Relaxed surfaces of NiSb2O4 (P42/mbc)

Miller indices refer to the conventional cell with roughly a = 8.4 Å, c = 5.9 Å. A slab's termination, or an adsorbate's site, needn't be the most stable one. Unless it was free, the lattice is the bulk crystal's, which may come from another functional.

A (110) slab (8 Ni, 32 O and 16 Sb atoms), relaxed in r2SCAN+U:
56
Lattice="5.9481 0 0 0 11.9307 0 0 0 27.959" pbc="T T F"
O 1.487 2.983 7.125
O 4.461 2.983 7.125
Sb 0 2.064 8.005
Sb 2.974 3.901 8.005
O 2.974 2.755 9.604
O 0 3.211 9.604
Sb 2.974 0.019 9.9
Sb 0 5.946 9.9
O 2.974 7.613 10.762
O 0 10.284 10.762
O 1.495 0.851 10.962
O 4.453 0.851 10.962
Ni 1.487 2.983 10.962
Ni 4.461 2.983 10.962
O 1.479 5.114 10.962
O 4.469 5.114 10.962
O 0 7.571 11.008
O 2.974 10.325 11.008
Ni 1.487 8.948 11.057
Ni 4.461 8.948 11.057
Sb 2.974 6.044 11.91
Sb 0 11.852 11.91
O 0 2.763 12.387
O 2.974 3.203 12.387
O 1.487 8.948 13.116
O 4.461 8.948 13.116
Sb 2.974 2.013 13.896
Sb 0 3.953 13.896
Sb 0 7.978 14.063
Sb 2.974 9.918 14.063
O 1.487 2.983 14.843
O 4.461 2.983 14.843
O 2.974 8.728 15.572
O 0 9.168 15.572
Sb 0 0.079 16.049
Sb 2.974 5.887 16.049
Ni 1.487 2.983 16.902
Ni 4.461 2.983 16.902
O 2.974 1.605 16.951
O 0 4.36 16.951
O 1.479 6.816 16.997
O 4.469 6.816 16.997
Ni 1.487 8.948 16.997
Ni 4.461 8.948 16.997
O 1.495 11.08 16.997
O 4.453 11.08 16.997
O 0 1.647 17.197
O 2.974 4.318 17.197
Sb 0 5.985 18.059
Sb 2.974 11.912 18.059
O 0 8.72 18.355
O 2.974 9.176 18.355
Sb 2.974 8.03 19.954
Sb 0 9.866 19.954
O 1.487 8.948 20.834
O 4.461 8.948 20.834

A (100) slab (8 Ni, 32 O and 16 Sb atoms), relaxed in r2SCAN+U:
56
Lattice="5.9481 0 0 0 8.4363 0 0 0 32.4603" pbc="T T F"
O 1.483 6.514 6.888
O 4.465 6.514 6.888
Sb 0 5.246 7.006
Sb 2.974 6.76 8.127
O 2.974 4.931 8.833
O 0 5.177 8.976
Ni 1.485 4.319 9.988
Ni 4.463 4.319 9.988
O 0 3.147 10.746
O 2.974 3.406 11.054
Sb 2.974 1.475 11.293
Sb 0 7.166 11.329
O 1.477 5.814 11.402
O 4.471 5.814 11.402
O 1.488 1.551 12.63
O 4.46 1.551 12.63
Sb 0 2.893 12.66
Sb 2.974 5.778 12.732
O 2.974 7.7 12.969
O 0 7.402 13.252
Ni 1.484 0.088 14.123
Ni 4.464 0.088 14.123
O 0 1.225 14.973
O 2.974 0.913 15.284
Sb 2.974 2.842 15.519
Sb 0 5.681 15.565
O 1.488 7.021 15.598
O 4.461 7.021 15.598
Sb 0 1.463 16.896
O 1.487 2.803 16.862
O 4.461 2.803 16.862
Sb 2.974 7.06 16.941
O 2.974 5.131 17.176
O 0 5.443 17.488
Ni 1.485 4.306 18.337
Ni 4.464 4.306 18.337
O 0 3.183 19.208
O 2.974 3.482 19.491
Sb 2.974 1.56 19.728
O 1.488 5.769 19.83
O 4.46 5.769 19.83
Sb 0 7.111 19.8
O 1.477 1.595 21.059
O 4.471 1.595 21.059
Sb 0 2.948 21.131
Sb 2.974 5.693 21.168
O 2.974 7.624 21.406
O 0 7.365 21.715
Ni 1.485 0.101 22.472
Ni 4.463 0.101 22.472
O 0 0.959 23.484
O 2.974 0.714 23.627
Sb 2.974 2.543 24.332
Sb 0 1.03 25.454
O 1.483 2.298 25.571
O 4.465 2.298 25.571

A (210) slab (12 Ni, 48 O and 24 Sb atoms), relaxed in r2SCAN+U with the first 48 atoms held:
84
Lattice="5.9481 0 0 0 18.8642 0 0 0 29.2214" pbc="T T F"
O 1.487 2 11.466
O 4.461 2 11.466
Sb 0 11.325 11.48
O 2.974 4.397 12.027
Sb 2.974 13.169 12.094
O 0 18.205 12.061
O 2.974 18.634 12.204
O 0 4.254 12.455
Sb 2.974 2.567 12.679
Ni 1.487 5.659 12.685
Ni 4.461 5.659 12.685
Sb 2.974 8.751 12.691
O 0 7.064 12.916
O 2.974 11.549 13.167
O 2.974 6.921 13.344
O 0 11.977 13.31
Sb 2.974 17.014 13.276
O 1.487 9.318 13.905
O 4.461 9.318 13.905
Sb 0 18.858 13.891
Sb 0 8.136 14.536
O 1.487 17.645 14.458
O 4.461 17.645 14.458
Ni 1.487 11.319 14.572
Ni 4.461 11.319 14.572
Sb 0 14.501 14.608
O 1.487 4.992 14.686
O 4.461 4.992 14.686
O 1.487 13.319 15.239
O 4.461 13.319 15.239
Sb 0 3.779 15.253
O 0 10.66 15.834
O 2.974 15.716 15.799
Sb 2.974 5.623 15.867
O 2.974 11.088 15.977
O 0 15.573 16.228
Sb 2.974 1.206 16.464
Sb 2.974 13.886 16.452
Ni 1.487 16.978 16.458
Ni 4.461 16.978 16.458
O 0 18.383 16.688
O 2.974 4.003 16.94
Sb 2.974 9.468 17.049
O 0 4.432 17.083
O 2.974 18.24 17.117
O 1.487 1.772 17.678
O 4.461 1.772 17.678
Sb 0 11.312 17.664
O 1.482 0.847 7.136
O 4.466 0.847 7.136
Sb 0 18.588 7.736
Sb 2.974 1.551 8.184
O 2.974 0.126 9.537
O 0 0.441 9.577
Ni 1.483 0.055 10.846
Ni 4.466 0.055 10.846
Sb 0 3.166 10.812
O 1.485 12.525 10.971
O 4.463 12.525 10.971
O 1.477 10.08 18.224
O 4.471 10.08 18.224
Sb 0 0.632 18.36
Ni 1.488 3.752 18.362
Ni 4.46 3.752 18.362
Sb 0 6.901 18.418
O 1.489 5.72 19.035
O 4.459 5.72 19.035
O 0 3.036 19.559
O 2.974 3.513 19.727
O 2.974 8.059 19.65
O 0 7.991 20.013
Ni 1.487 9.361 20.159
Ni 4.461 9.361 20.159
Sb 2.974 6.204 20.286
O 0 10.601 20.656
Sb 2.974 12.384 20.662
Sb 2.974 1.897 20.848
O 2.974 10.443 20.911
Sb 0 3.616 21.445
O 1.483 12.764 21.868
O 4.465 12.764 21.868
O 1.485 2.463 21.983
O 4.463 2.463 21.983
Sb 0 11.585 22.359
